Relaxed crystal structures

Nb2O5 (Cmm2), relaxed in r2SCAN:
{"group": "Cmm2", "cell": {"a": 13.015, "b": 3.824, "c": 3.942}, "sites": [["Nb", "4d", 0.1455, 0, 0.069], ["O", "2a", 0, 0, 0.0188], ["O", "4d", 0.315, 0, 0.0236], ["O", "4d", 0.1484, 0, 0.5233]]}

NbSbO4 (Cc), relaxed in r2SCAN:
{"group": "Cc", "cell": {"a": 12.268, "b": 4.901, "c": 5.579, "beta": 100.88}, "sites": [["Nb", "4a", 0.25, 0.2666, 0.049], ["Sb", "4a", -0.0059, 0.2947, 0.3058], ["O", "4a", 0.2163, -0.0266, 0.7791], ["O", "4a", 0.8169, 1.044, 0.2717], ["O", "4a", 0.1051, 0.4186, 0.9681], ["O", "4a", 0.9153, 0.5827, 0.0809]]}

ScNbO4 (Pnc2), relaxed in r2SCAN:
{"group": "Pnc2", "cell": {"a": 5.104, "b": 4.813, "c": 5.705}, "sites": [["Nb", "2a", 0, 0, 0.18], ["Sc", "2b", 0.5, 0, 0.8133], ["O", "4c", 0.163, 0.2603, 0.3791], ["O", "4c", 0.311, 0.7885, 0.0986]]}

LuNbO4 (P4/nbm), relaxed in r2SCAN:
{"group": "P4/nbm", "origin": 2, "cell": {"a": 5.279, "c": 5.032}, "sites": [["Lu", "2a", 0.25, 0.25, 0], ["Nb", "2d", 0.75, 0.25, 0.5], ["O", "8m", 0.0581, 0.9419, 0.2558]]}

ScNbO4 (P4/nbm), relaxed in r2SCAN:
{"group": "P4/nbm", "origin": 2, "cell": {"a": 5.116, "c": 4.935}, "sites": [["Sc", "2a", 0.25, 0.25, 0], ["Nb", "2d", 0.75, 0.25, 0.5], ["O", "8m", 0.0511, 0.9489, 0.2501]]}

InNbO4 (Pnc2), relaxed in r2SCAN:
{"group": "Pnc2", "cell": {"a": 5.2, "b": 4.83, "c": 5.808}, "sites": [["Nb", "2a", 0, 0, 0.18], ["In", "2b", 0.5, 0, 0.8072], ["O", "4c", 0.1565, 0.2576, 0.3766], ["O", "4c", 0.3054, 0.7904, 0.0944]]}

BiNbO4 (Pnc2), relaxed in r2SCAN:
{"group": "Pnc2", "cell": {"a": 5.335, "b": 5.383, "c": 5.729}, "sites": [["Nb", "2a", 0, 0, 0.18], ["Bi", "2b", 0.5, 0, 0.7645], ["O", "4c", 0.1586, 0.2318, 0.3767], ["O", "4c", 0.2909, 0.8335, 0.0656]]}

Na3NbO4 (Fmm2), relaxed in r2SCAN:
{"group": "Fmm2", "cell": {"a": 9.401, "b": 6.776, "c": 6.54}, "sites": [["Nb", "4a", 0, 0, 0.07], ["Na", "4a", 0, 0, 0.5445], ["Na", "8b", 0.25, 0.25, 0.2504], ["O", "8c", 0, 0.213, 0.2498], ["O", "8d", 0.1883, 0, 0.9716]]}
